Relaxed structures from a DFT study of Ru(EtCp)2 adsorbed on α-cristobalite SiO2(101) with 2.4 OSiMe3 and 2.4 OH per nm²

They can include metastable forms and reference structures, such as a clean host or a free molecule. Learned potentials proposed many of the starting structures, and made any amorphous part.

A slab (C26H66O64RuSi36), relaxed in r2SCAN+rVV10 with the first 40 atoms held:
193
Lattice="12.8567 0 0 -2.0524 12.6918 0 0 0 36" pbc="T T F"
H 7.08 2.814 5
H 3.353 5.987 5
H -0.375 9.16 5
H 8.755 12.333 5
H 1.73 0.184 5.474
H 10.859 3.357 5.474
H 7.132 6.53 5.474
H 3.405 9.703 5.474
O 5.86 1.102 6.332
O 2.133 4.275 6.332
O 11.262 7.448 6.332
O 7.535 10.621 6.332
Si 6.589 2.542 6.355
Si 2.862 5.715 6.355
Si -0.866 8.888 6.355
Si 8.264 12.061 6.355
Si 2.254 0.294 6.843
O 9.267 0.518 6.773
Si 11.383 3.467 6.843
O 5.539 3.691 6.773
Si 7.656 6.64 6.843
O 1.812 6.864 6.773
Si 3.929 9.813 6.843
O 10.941 10.037 6.773
O 0 2.816 6.898
O 9.129 5.989 6.898
O 5.402 9.162 6.898
O 1.675 12.335 6.898
Si 5.232 0.017 7.345
O 2.383 1.84 7.29
Si 1.505 3.19 7.345
O 11.512 5.013 7.29
Si 10.634 6.363 7.345
O 7.785 8.186 7.29
Si 6.907 9.536 7.345
O 4.058 11.358 7.29
O 7.806 2.577 7.414
O 4.078 5.75 7.414
O 0.351 8.923 7.414
O 9.48 12.096 7.414
Si 9.104 1.724 7.83
Si 1.648 8.068 7.843
Si 10.775 11.236 7.849
O 10.412 2.671 7.866
Si 5.376 4.89 7.851
O 6.681 5.844 7.866
O 2.957 9.015 7.866
O -0.773 12.186 7.866
O 5.287 0.638 8.835
O 1.563 3.813 8.837
O 10.681 6.989 8.834
O 6.917 10.134 8.862
O 8.873 1.125 9.301
O 5.182 4.294 9.342
O 1.429 7.492 9.332
O 10.549 10.647 9.334
O 0.474 1.877 10.211
O 9.538 5.078 10.197
O 2.122 11.407 10.218
Si 4.832 0.192 10.316
Si 1.108 3.361 10.318
Si 10.215 6.544 10.314
O 5.843 8.235 10.297
Si 6.498 9.712 10.37
O 11.086 0.576 10.639
Si 9.594 1.173 10.738
O 3.595 6.95 10.741
O -0.129 10.103 10.709
O 7.336 3.75 10.801
Si 5.829 4.325 10.825
Si 2.092 7.529 10.802
Si -1.633 10.679 10.803
O 3.724 1.23 10.863
O -0.014 4.381 10.871
O 9.124 7.588 10.877
O 5.4 10.726 10.998
Si 12.552 0.896 11.24
O 6.09 0.23 11.323
O 9.686 2.686 11.308
O 2.353 3.406 11.342
Si 8.853 4.071 11.267
O 11.476 6.559 11.319
Si 5.077 7.235 11.314
Si 1.351 10.437 11.266
O 5.889 5.84 11.399
O 2.151 9.036 11.406
O 7.767 9.75 11.37
O -1.553 12.194 11.379
O 8.716 0.261 11.719
O 4.934 3.408 11.806
Si -0.124 5.681 11.829
O 1.215 6.588 11.768
O 10.357 9.759 11.802
Si 3.594 2.505 11.856
Si 9.016 8.857 11.88
Si 5.309 12.088 11.874
O 12.487 1.552 12.72
O 1.315 11.126 12.735
H 12.141 2.446 12.816
O 8.95 4.684 12.764
O 5.056 7.822 12.827
H 0.983 12.028 12.802
H 8.427 5.463 12.976
H 4.55 8.619 13.011
O 3.332 1.95 13.332
H 7.62 2.241 13.333
O -0.325 5.192 13.347
O 8.823 8.331 13.379
O 5.163 11.821 13.457
H 0.195 8.245 13.793
H 6.679 6.207 14.049
H 11.316 7.984 14.008
H 6.077 1.875 14.092
H 8.025 12.032 14.094
H 10.044 1.091 14.213
C 7.157 1.865 14.247
H 6.288 9.709 14.217
C -0.561 7.826 14.463
H 2.18 9.869 14.478
H 2.253 6.159 14.586
H 3.131 8.388 14.642
Si 7.788 0.16 14.654
C 9.662 0.173 14.665
H 0.874 3.145 14.682
Si -0.192 6.028 14.785
Si 8.086 8.108 14.848
C 7.328 6.405 14.906
H 3.893 9.971 14.883
H 0.621 1.438 15.007
Si 3.034 1.956 14.961
H 7.396 2.58 15.04
H 8.069 5.608 14.995
C 2.98 9.393 15.043
C 6.817 9.425 15.126
H 2.305 12.557 15.103
H 4.165 4.154 15.162
C 1.233 2.301 15.272
H 0.589 12.224 15.298
C 1.562 5.887 15.39
H -0.527 8.406 15.389
H 10.46 5.2 15.523
H 7.296 10.318 15.529
C 3.436 0.237 15.557
H 10.059 0.113 15.682
H 1.812 4.88 15.721
C 4.115 3.246 15.769
H 6.692 6.349 15.793
H 5.136 2.89 15.911
C 11.471 5.187 15.938
H 6.08 9.082 15.856
H 11.761 4.141 16.063
H 9.871 9.227 16.148
H 1.747 6.56 16.231
H 10.091 7.474 16.214
C 9.348 8.27 16.208
H 1.069 2.529 16.33
H 4.095 6.718 16.327
H 3.985 12.314 16.341
C 5.073 12.285 16.299
C 2.628 9.314 16.526
H 3.556 0.213 16.643
H 1.691 8.761 16.635
H 5.393 11.274 16.551
H 3.72 3.529 16.749
H 11.443 5.648 16.928
H 2.434 10.316 16.919
H 7.504 0.265 17.076
C 4.334 7.407 17.123
H 8.817 8.242 17.165
C 3.705 8.677 17.354
H 0.154 7.407 17.755
C 5.351 7.218 18.111
H 5.998 6.358 18.2
H 1.614 5.175 18.456
C 4.349 9.261 18.492
C 0.128 7.712 18.806
H 0.211 8.803 18.813
H 10.81 7.715 18.874
H 4.109 10.226 18.912
C 5.36 8.367 18.96
Ru 3.417 7.383 19.094
C 1.891 5.84 19.262
H 11.549 6.202 19.421
C 11.651 7.289 19.426
C 1.294 7.117 19.523
H 6.016 8.531 19.801
C 2.904 5.602 20.24
H 3.53 4.725 20.308
H 11.584 7.621 20.463
C 1.95 7.659 20.676
C 2.939 6.729 21.118
H 1.725 8.612 21.132
H 3.597 6.852 21.964

A slab (C26H66O64RuSi36), relaxed in r2SCAN+rVV10 with the first 40 atoms held:
193
Lattice="12.8567 0 0 -2.0524 12.6918 0 0 0 36" pbc="T T F"
H 7.08 2.814 5
H 3.353 5.987 5
H -0.375 9.16 5
H 8.755 12.333 5
H 1.73 0.184 5.474
H 10.859 3.357 5.474
H 7.132 6.53 5.474
H 3.405 9.703 5.474
O 5.86 1.102 6.332
O 2.133 4.275 6.332
O 11.262 7.448 6.332
O 7.535 10.621 6.332
Si 6.589 2.542 6.355
Si 2.862 5.715 6.355
Si -0.866 8.888 6.355
Si 8.264 12.061 6.355
Si 2.254 0.294 6.843
O 9.267 0.518 6.773
Si 11.383 3.467 6.843
O 5.539 3.691 6.773
Si 7.656 6.64 6.843
O 1.812 6.864 6.773
Si 3.929 9.813 6.843
O 10.941 10.037 6.773
O 0 2.816 6.898
O 9.129 5.989 6.898
O 5.402 9.162 6.898
O 1.675 12.335 6.898
Si 5.232 0.017 7.345
O 2.383 1.84 7.29
Si 1.505 3.19 7.345
O 11.512 5.013 7.29
Si 10.634 6.363 7.345
O 7.785 8.186 7.29
Si 6.907 9.536 7.345
O 4.058 11.358 7.29
O 7.806 2.577 7.414
O 4.078 5.75 7.414
O 0.351 8.923 7.414
O 9.48 12.096 7.414
Si 9.105 1.724 7.831
Si 5.378 4.893 7.844
Si 1.647 8.066 7.843
O 10.411 2.672 7.865
O 6.682 5.846 7.865
O 2.956 9.014 7.866
Si 10.778 11.233 7.857
O -0.774 12.189 7.866
O 5.249 0.632 8.839
O 1.55 3.797 8.847
O 10.686 7.002 8.832
O 6.909 10.163 8.842
O 8.888 1.125 9.305
O 5.192 4.293 9.329
O 1.422 7.479 9.327
O 10.59 10.635 9.348
O 9.661 5.037 10.187
O 5.88 8.214 10.244
Si 4.863 0.172 10.337
O 0.573 1.846 10.296
Si 10.283 6.525 10.321
Si 6.511 9.7 10.339
O 2.158 11.384 10.278
Si 1.176 3.343 10.352
O 11.143 0.599 10.597
O 3.632 6.918 10.648
Si 9.638 1.152 10.729
O 7.41 3.79 10.712
Si 5.892 4.324 10.784
Si 2.134 7.498 10.775
O -0.098 10.087 10.777
Si -1.613 10.644 10.832
O 9.166 7.513 10.94
O 3.762 1.172 10.965
O 0.056 4.334 10.965
O 5.415 10.685 11.007
Si 8.913 4.06 11.241
O 6.18 0.242 11.261
Si 12.587 0.87 11.277
O 9.701 2.654 11.334
O 2.47 3.419 11.314
O 11.569 6.553 11.293
Si 5.098 7.219 11.256
O 7.812 9.74 11.284
Si 1.398 10.396 11.317
O 5.916 5.831 11.383
O 2.207 8.996 11.388
O -1.555 12.151 11.427
O 8.801 0.192 11.702
O 5.057 3.357 11.76
O 1.297 6.554 11.773
O 10.367 9.704 11.812
Si 5.36 12.072 11.85
Si 3.687 2.508 11.873
Si -0.056 5.676 11.865
Si 9.006 8.83 11.875
O 8.971 4.697 12.732
O 12.463 1.489 12.772
O 5.029 7.841 12.753
O 1.412 11.005 12.822
H 12.107 2.378 12.87
H 8.457 5.493 12.9
H 4.588 8.688 12.869
H 1.074 11.895 12.959
H 7.752 2.207 13.318
O 3.455 2.082 13.408
O -0.274 5.258 13.4
O 8.661 8.368 13.369
O 5.165 11.815 13.422
H 3.129 5.206 13.666
H -0.272 8.27 13.675
H 6.111 1.968 13.92
H 6.609 6.09 13.876
H 10.876 7.882 13.862
H 4.774 4.687 14.053
H 10.018 0.561 14.164
C 7.167 1.885 14.182
H 6.265 9.903 14.164
C 3.747 4.716 14.423
C -1.013 7.834 14.355
H 0.787 3.464 14.514
H -0.81 10.69 14.502
Si 7.629 0.15 14.682
Si 3.186 2.979 14.795
Si -0.494 6.115 14.817
C 7.184 6.321 14.775
Si 7.837 8.066 14.779
H -1.845 12.09 14.775
H 7.96 5.567 14.915
C 9.47 0.096 14.987
H 1.036 1.802 15.031
H 7.378 2.595 14.987
C 6.45 9.277 15.036
H 7.801 11.774 15.11
C 1.373 2.829 15.18
H 10.177 5.033 15.212
H 1.852 6.787 15.179
H -1.052 8.471 15.24
H 0.53 12.665 15.223
H 3.739 5.344 15.316
H 5.518 8.757 15.27
C -1.181 11.375 15.266
H 1.116 9.399 15.419
H 6.491 6.22 15.616
C 11.113 5.115 15.769
C 1.08 6.309 15.788
H 9.71 0.655 15.897
H 11.501 4.101 15.903
H 6.68 9.939 15.873
H 3.544 12.152 15.871
H 11.096 10.794 15.986
C -0.038 12.093 15.97
H 5.261 2.535 16.084
C 4.596 12.262 16.143
C 4.202 2.309 16.204
H 1.15 3.114 16.211
H 1.484 5.379 16.184
H 9.793 7.46 16.161
C 9.031 8.236 16.191
H 9.532 9.207 16.182
H 4.101 1.232 16.334
C 1.425 9.939 16.299
H 4.933 11.289 16.502
H 0.871 6.981 16.627
H 1.617 0.143 16.67
C 0.925 11.217 16.707
H 10.9 5.519 16.76
H 6.704 0.277 16.975
H 3.865 2.784 17.131
H 8.496 8.143 17.14
H 2.983 8.6 17.191
C 2.423 9.523 17.232
H 11.371 7.745 17.598
C 1.629 11.583 17.901
C 2.551 10.541 18.226
Ru 0.535 9.752 18.297
C -1.107 8.319 18.427
H 10.489 10.173 18.378
H 1.489 12.504 18.448
C 11.285 9.606 18.838
H 3.23 10.529 19.065
H 0.489 6.998 19.279
C -0.065 7.923 19.32
C -0.821 10.016 19.987
H -1.38 12.054 20.085
C 0.109 8.965 20.28
C -1.038 11.273 20.77
H 1.035 11.889 20.851
H 0.827 8.964 21.086
H 10.997 11.108 21.479
C 0.192 11.75 21.531
H 2.048 0.005 22.037
H 0.493 11.028 22.292

A slab (C26H66O64RuSi36), relaxed in r2SCAN+rVV10 with the first 40 atoms held:
193
Lattice="12.8567 0 0 -2.0524 12.6918 0 0 0 36" pbc="T T F"
H 7.08 2.814 5
H 3.353 5.987 5
H -0.375 9.16 5
H 8.755 12.333 5
H 1.73 0.184 5.474
H 10.859 3.357 5.474
H 7.132 6.53 5.474
H 3.405 9.703 5.474
O 5.86 1.102 6.332
O 2.133 4.275 6.332
O 11.262 7.448 6.332
O 7.535 10.621 6.332
Si 6.589 2.542 6.355
Si 2.862 5.715 6.355
Si -0.866 8.888 6.355
Si 8.264 12.061 6.355
Si 2.254 0.294 6.843
O 9.267 0.518 6.773
Si 11.383 3.467 6.843
O 5.539 3.691 6.773
Si 7.656 6.64 6.843
O 1.812 6.864 6.773
Si 3.929 9.813 6.843
O 10.941 10.037 6.773
O 0 2.816 6.898
O 9.129 5.989 6.898
O 5.402 9.162 6.898
O 1.675 12.335 6.898
Si 5.232 0.017 7.345
O 2.383 1.84 7.29
Si 1.505 3.19 7.345
O 11.512 5.013 7.29
Si 10.634 6.363 7.345
O 7.785 8.186 7.29
Si 6.907 9.536 7.345
O 4.058 11.358 7.29
O 7.806 2.577 7.414
O 4.078 5.75 7.414
O 0.351 8.923 7.414
O 9.48 12.096 7.414
Si 9.102 1.721 7.842
Si 1.649 8.07 7.838
Si 10.778 11.238 7.847
O 10.411 2.669 7.867
Si 5.376 4.889 7.855
O 6.681 5.843 7.866
O 2.958 9.015 7.865
O -0.773 12.191 7.865
O 5.309 0.636 8.834
O 1.509 3.817 8.839
O 10.668 6.978 8.838
O 6.957 10.137 8.849
O 8.868 1.141 9.327
O 5.182 4.295 9.346
O 1.418 7.502 9.325
O 10.581 10.646 9.334
O 2.143 11.411 10.222
Si 4.85 0.195 10.315
O 0.438 1.908 10.272
Si 1.083 3.387 10.337
O 9.573 5.077 10.282
Si 10.235 6.551 10.332
O 5.9 8.228 10.303
Si 6.53 9.715 10.348
O 3.629 6.968 10.648
O 11.06 0.583 10.671
O 3.727 1.229 10.836
Si 9.567 1.179 10.78
O 7.337 3.766 10.802
Si 5.823 4.324 10.834
Si 2.131 7.544 10.769
O -0.096 10.133 10.755
Si -1.607 10.694 10.804
O 9.129 7.583 10.892
O 5.418 10.748 10.899
O -0.009 4.406 10.956
O 6.096 0.229 11.341
Si 12.525 0.898 11.279
O 2.375 3.438 11.299
Si 8.836 4.079 11.328
O 11.518 6.617 11.306
Si 5.085 7.24 11.295
Si 1.396 10.446 11.289
O 9.653 2.684 11.376
O 5.866 5.833 11.419
O 2.197 9.044 11.386
O 7.79 9.78 11.356
O -1.558 12.207 11.381
O 8.698 0.264 11.779
Si 3.581 2.501 11.823
O 4.938 3.384 11.808
O 1.278 6.604 11.751
O 10.38 9.759 11.782
Si -0.09 5.751 11.857
Si 9.033 8.873 11.863
Si 5.31 12.051 11.854
O 12.441 1.502 12.781
O 8.867 4.679 12.836
O 4.981 7.843 12.797
O 1.416 11.11 12.773
H 12.033 2.365 12.902
H 4.602 8.72 12.913
H 1.075 12.006 12.87
H 8.54 5.571 12.991
O 3.24 1.92 13.283
O -0.284 5.399 13.411
O 8.819 8.359 13.373
O 5.134 11.57 13.376
H 0.155 8.472 13.495
H 11.297 8.211 13.819
H 5.537 1.454 13.907
H 7.244 1.889 13.864
H 8.819 11.437 13.915
C -0.561 8.125 14.245
H 0.784 3.584 14.385
H 3.735 4.758 14.426
H 6.2 9.714 14.423
H 10.37 10.739 14.384
C 6.469 1.4 14.466
H 2.317 6.72 14.585
C 9.32 10.831 14.676
Si 2.959 2.452 14.838
H 5.08 3.681 14.784
Si -0.133 6.385 14.756
Si 8.57 9.132 14.835
Si 4.95 12.351 14.838
H 0.563 1.947 15.016
H 6.384 8.068 15.02
C 1.168 2.852 15.096
C 4.058 3.935 15.067
H -0.486 8.814 15.091
C 6.74 9.094 15.138
H 9.36 0.328 15.154
H 2.803 11.188 15.212
H 6.367 1.982 15.386
C 1.621 6.434 15.378
H 2.833 0.132 15.627
H 10.573 5.554 15.632
H 9.281 11.384 15.616
H 1.955 5.489 15.803
H 4.172 10.266 15.828
C 3.745 11.27 15.758
C 6.548 12.536 15.774
H 6.568 4.877 15.897
H 4.403 0.811 16.047
C 3.343 1.034 15.977
H 8.666 3.195 15.978
C 11.595 5.615 16.009
H 1.04 3.257 16.104
H 4.073 4.3 16.096
H 6.487 9.426 16.147
H 11.926 4.593 16.209
H 1.692 7.194 16.162
C 9.378 8.199 16.221
H 10.463 8.18 16.155
H 6.963 11.606 16.157
H 9.02 7.17 16.288
H 5.078 6.675 16.465
H 8.409 0.507 16.626
C 8.418 3.933 16.727
C 7.307 4.83 16.682
H 3.529 11.607 16.773
H 2.974 1.241 16.985
H 11.569 6.153 16.958
H 9.114 8.693 17.162
H 6.039 0.997 17.583
C 5.036 6.685 17.555
C 7.341 5.661 17.85
H 6.893 7.729 17.827
C 9.15 4.202 17.922
H 4.546 5.763 17.875
H 4.409 7.528 17.85
H 4.29 2.953 18.212
H 10.049 3.697 18.242
C 6.424 6.799 18.173
C 6.099 1.65 18.438
Ru 7.14 3.57 18.464
C 8.49 5.265 18.61
C 5.173 2.685 18.773
H 6.342 6.89 19.26
C 7.109 1.623 19.445
H 7.955 0.953 19.479
H 8.804 5.706 19.545
C 5.599 3.302 19.994
H 4.403 5.053 20.024
C 6.802 2.638 20.401
C 4.868 4.373 20.742
H 6.614 5.569 21.192
H 7.382 2.868 21.281
H 4.042 3.912 21.298
C 5.745 5.158 21.709
H 5.19 5.981 22.16
H 6.11 4.524 22.518

A slab (C26H66O64RuSi36), relaxed in r2SCAN+rVV10 with the first 40 atoms held:
193
Lattice="12.8567 0 0 -2.0524 12.6918 0 0 0 36" pbc="T T F"
H 7.08 2.814 5
H 3.353 5.987 5
H -0.375 9.16 5
H 8.755 12.333 5
H 1.73 0.184 5.474
H 10.859 3.357 5.474
H 7.132 6.53 5.474
H 3.405 9.703 5.474
O 5.86 1.102 6.332
O 2.133 4.275 6.332
O 11.262 7.448 6.332
O 7.535 10.621 6.332
Si 6.589 2.542 6.355
Si 2.862 5.715 6.355
Si -0.866 8.888 6.355
Si 8.264 12.061 6.355
Si 2.254 0.294 6.843
O 9.267 0.518 6.773
Si 11.383 3.467 6.843
O 5.539 3.691 6.773
Si 7.656 6.64 6.843
O 1.812 6.864 6.773
Si 3.929 9.813 6.843
O 10.941 10.037 6.773
O 0 2.816 6.898
O 9.129 5.989 6.898
O 5.402 9.162 6.898
O 1.675 12.335 6.898
Si 5.232 0.017 7.345
O 2.383 1.84 7.29
Si 1.505 3.19 7.345
O 11.512 5.013 7.29
Si 10.634 6.363 7.345
O 7.785 8.186 7.29
Si 6.907 9.536 7.345
O 4.058 11.358 7.29
O 7.806 2.577 7.414
O 4.078 5.75 7.414
O 0.351 8.923 7.414
O 9.48 12.096 7.414
Si 9.104 1.724 7.83
Si 5.377 4.892 7.846
Si 1.647 8.067 7.841
O 10.411 2.671 7.866
O 6.681 5.846 7.866
O 2.956 9.015 7.866
Si 10.778 11.234 7.856
O -0.774 12.19 7.865
O 5.273 0.628 8.838
O 1.548 3.801 8.846
O 10.686 7.001 8.831
O 6.914 10.157 8.847
O 8.877 1.128 9.304
O 5.187 4.296 9.334
O 1.423 7.479 9.325
O 10.59 10.638 9.347
O 9.595 5.073 10.192
Si 4.836 0.2 10.33
O 0.508 1.883 10.29
Si 1.133 3.371 10.347
Si 10.245 6.551 10.316
O 5.835 8.248 10.26
Si 6.487 9.726 10.346
O 2.113 11.421 10.28
O 11.106 0.587 10.622
Si 9.612 1.173 10.735
O 3.611 6.914 10.683
O 7.372 3.773 10.755
Si 5.863 4.338 10.802
Si 2.118 7.518 10.779
O -0.114 10.094 10.804
Si -1.624 10.666 10.835
O 3.735 1.242 10.881
O 0.02 4.389 10.924
O 9.135 7.57 10.893
O 5.396 10.74 10.98
Si 8.882 4.075 11.25
O 6.118 0.262 11.306
Si 12.555 0.886 11.278
O 9.701 2.684 11.313
O 2.405 3.442 11.339
O 11.511 6.577 11.314
Si 5.081 7.234 11.272
O 7.764 9.759 11.327
Si 1.385 10.416 11.326
O 5.917 5.854 11.377
O 2.211 9.024 11.367
O -1.559 12.18 11.409
O 8.745 0.256 11.722
O 4.992 3.41 11.787
O 1.25 6.604 11.777
O 10.337 9.747 11.815
Si 3.638 2.528 11.854
Si -0.093 5.709 11.855
Si 8.988 8.855 11.871
Si 5.323 12.102 11.858
O 8.952 4.699 12.746
O 12.435 1.499 12.774
O 5.024 7.84 12.777
O 1.423 11.007 12.835
H 12.073 2.385 12.878
H 8.425 5.482 12.931
H 4.589 8.689 12.903
H 1.087 11.892 13.005
O 3.404 2.007 13.357
O -0.294 5.267 13.385
O 8.697 8.348 13.362
O 5.155 11.81 13.43
H 7.738 2.256 13.462
H -0.159 8.308 13.752
H 6.074 1.901 13.925
H 10.97 7.968 13.883
H 3.443 5.054 13.975
H 6.622 6.11 13.983
H 10.002 0.598 14.142
H 6.327 9.901 14.149
C 7.11 1.858 14.263
C -0.931 7.871 14.395
H 0.797 3.379 14.462
H 4.976 4.335 14.477
Si 7.632 0.122 14.703
C 3.919 4.431 14.738
Si 3.157 2.734 14.839
Si -0.473 6.119 14.811
C 7.248 6.341 14.849
Si 7.907 8.083 14.795
C 9.479 0.116 14.97
H 0.933 1.719 15.04
H 8.019 5.577 14.958
C 6.512 9.289 15.03
H 7.219 2.533 15.117
H 10.198 5.039 15.124
H 1.918 6.636 15.112
H 7.84 11.804 15.085
C 1.327 2.73 15.16
H -0.97 8.472 15.307
H 5.583 8.768 15.27
H 3.856 4.967 15.688
C 11.103 5.127 15.73
H 6.596 6.258 15.724
H 1.322 9.387 15.746
C 1.13 6.228 15.75
H -0.925 10.858 15.828
H 9.718 0.676 15.88
H 11.491 4.114 15.879
H 6.742 9.962 15.857
H 3.617 12.027 15.969
H 3.692 0.671 16.096
C 3.996 1.719 16.146
H 5.081 1.763 16.071
H 1.1 3.064 16.176
H 1.478 5.279 16.153
H 9.897 7.583 16.217
C 9.1 8.324 16.201
H 9.561 9.316 16.183
C 4.676 12.168 16.191
H 10.397 12.632 16.422
C 1.091 10.145 16.479
C -0.101 10.931 16.522
H 5.075 11.204 16.51
H 0.994 6.927 16.582
H 10.83 5.521 16.71
H 6.802 0.167 17.035
H 3.716 2.088 17.137
H 8.541 8.233 17.137
C 10.442 12.636 17.514
H 1.403 1.164 17.613
C 1.928 10.557 17.558
C -0.012 11.837 17.63
H 11.685 7.202 17.78
H 2.902 10.159 17.794
H 11.811 0.72 17.864
H 10.079 11.668 17.867
C 1.054 0.204 18.012
C 1.252 11.6 18.263
Ru 0.065 9.79 18.385
C -0.943 7.862 18.601
H 10.09 9.153 18.737
H 1.055 0.312 19.101
C 11.07 8.895 19.109
H 1.632 12.133 19.122
H 1.095 7.189 19.243
C 0.255 7.854 19.376
C -1.121 9.535 20.202
C 0.146 8.883 20.36
H 10.523 11.255 20.427
H 0.044 11.91 21.043
H 0.897 9.13 21.096
C -1.696 10.623 21.053
H 10.496 10.171 21.8
C -0.654 11.478 21.762
H -1.127 12.29 22.317
H -0.075 10.887 22.474

A slab (C12H48O64Si36), relaxed in r2SCAN+rVV10 with the first 40 atoms held:
160
Lattice="12.8567 0 0 -2.0524 12.6918 0 0 0 29" pbc="T T F"
H 7.08 2.814 5
H 3.353 5.987 5
H -0.375 9.16 5
H 8.755 12.333 5
H 1.73 0.184 5.474
H 10.859 3.357 5.474
H 7.132 6.53 5.474
H 3.405 9.703 5.474
O 5.86 1.102 6.332
O 2.133 4.275 6.332
O 11.262 7.448 6.332
O 7.535 10.621 6.332
Si 6.589 2.542 6.355
Si 2.862 5.715 6.355
Si -0.866 8.888 6.355
Si 8.264 12.061 6.355
Si 2.254 0.294 6.843
O 9.267 0.518 6.773
Si 11.383 3.467 6.843
O 5.539 3.691 6.773
Si 7.656 6.64 6.843
O 1.812 6.864 6.773
Si 3.929 9.813 6.843
O 10.941 10.037 6.773
O 0 2.816 6.898
O 9.129 5.989 6.898
O 5.402 9.162 6.898
O 1.675 12.335 6.898
Si 5.232 0.017 7.345
O 2.383 1.84 7.29
Si 1.505 3.19 7.345
O 11.512 5.013 7.29
Si 10.634 6.363 7.345
O 7.785 8.186 7.29
Si 6.907 9.536 7.345
O 4.058 11.358 7.29
O 7.806 2.577 7.414
O 4.078 5.75 7.414
O 0.351 8.923 7.414
O 9.48 12.096 7.414
Si 9.104 1.722 7.835
Si 1.649 8.069 7.833
O 10.411 2.671 7.866
Si 5.376 4.889 7.852
O 6.681 5.844 7.866
O 2.957 9.017 7.866
Si 10.778 11.235 7.851
O -0.774 12.19 7.866
O 5.279 0.647 8.832
O 1.52 3.806 8.849
O 10.682 6.989 8.833
O 6.93 10.15 8.849
O 8.884 1.124 9.312
O 5.184 4.291 9.341
O 1.428 7.469 9.308
O 10.587 10.636 9.34
O 9.604 5.054 10.223
O 2.146 11.402 10.209
Si 4.852 0.187 10.318
O 0.498 1.871 10.272
Si 10.257 6.532 10.32
O 5.908 8.212 10.27
Si 1.123 3.359 10.352
Si 6.53 9.701 10.35
O 11.104 0.575 10.646
O 3.653 6.922 10.633
Si 2.155 7.503 10.743
Si 9.604 1.156 10.752
O 7.366 3.752 10.751
Si 5.854 4.312 10.815
O -0.086 10.097 10.752
Si -1.597 10.659 10.812
O 3.748 1.205 10.907
O 9.153 7.554 10.902
O 0.016 4.35 10.998
O 5.417 10.693 10.982
O 6.135 0.221 11.293
Si 12.565 0.872 11.272
O 9.679 2.662 11.346
O 2.409 3.413 11.322
Si 8.867 4.059 11.271
O 11.54 6.573 11.294
Si 5.11 7.217 11.268
O 2.232 9.01 11.333
O 7.811 9.757 11.328
Si 1.418 10.405 11.262
O 5.913 5.823 11.401
O -1.537 12.171 11.396
O 8.748 0.218 11.733
O 1.3 6.567 11.726
O 4.984 3.38 11.803
O 10.388 9.73 11.802
Si 3.626 2.502 11.871
Si -0.069 5.719 11.864
Si 9.033 8.848 11.87
Si 5.329 12.055 11.858
O 12.483 1.482 12.773
O 8.911 4.677 12.769
O 5.017 7.833 12.766
O 1.474 11.024 12.759
H 12.107 2.36 12.883
H 8.497 5.531 12.924
H 4.647 8.715 12.87
H 1.046 11.87 12.924
O 3.353 2.003 13.365
O -0.254 5.422 13.434
O 8.769 8.339 13.361
O 5.136 11.727 13.421
H 7.752 2.143 13.488
H 0.373 8.534 13.456
H 6.05 1.874 13.866
H -1.321 8.284 13.88
H 2.539 6.574 14.2
C -0.297 8.18 14.242
H 9.925 0.145 14.284
C 7.065 1.778 14.255
H 1.05 3.584 14.373
H 6.491 9.938 14.427
H -0.425 12.394 14.584
Si 7.496 0.03 14.732
H 7.139 6.044 14.713
Si 0.124 6.429 14.719
Si 2.774 1.867 14.91
Si 8.239 8.239 14.926
H 5.785 8.442 15.028
H 0.33 2.146 15.088
H 7.162 2.453 15.11
C 1.188 2.818 15.135
C 1.95 6.344 15.091
H -0.172 8.86 15.09
C 6.621 9.131 15.148
H 1.238 12.106 15.131
C 2.424 0.068 15.241
H 8.837 5.806 15.155
C 7.256 12.667 15.171
C 7.963 6.439 15.315
H 2.265 5.37 15.464
H 7.562 11.724 15.623
H 9.788 10.007 15.699
H 4.361 3.547 15.792
H 9.534 0.774 15.883
H 2.204 7.089 15.851
H 3.327 12.138 15.866
H 10.899 5.947 15.967
H 10.457 8.413 16.046
C 9.536 8.995 16.028
H 4.974 1.918 16.073
C 4.072 2.53 16.069
H 1.181 3.311 16.11
C 4.387 12.077 16.119
C -0.889 5.838 16.162
H 6.566 9.563 16.15
H 4.617 11.029 16.321
H 0.005 12.648 16.266
H -0.697 4.783 16.369
H 7.666 6.332 16.363
H 4.547 12.642 17.04
H 3.682 2.56 17.089
H -0.654 6.408 17.064
H 9.162 9.062 17.054
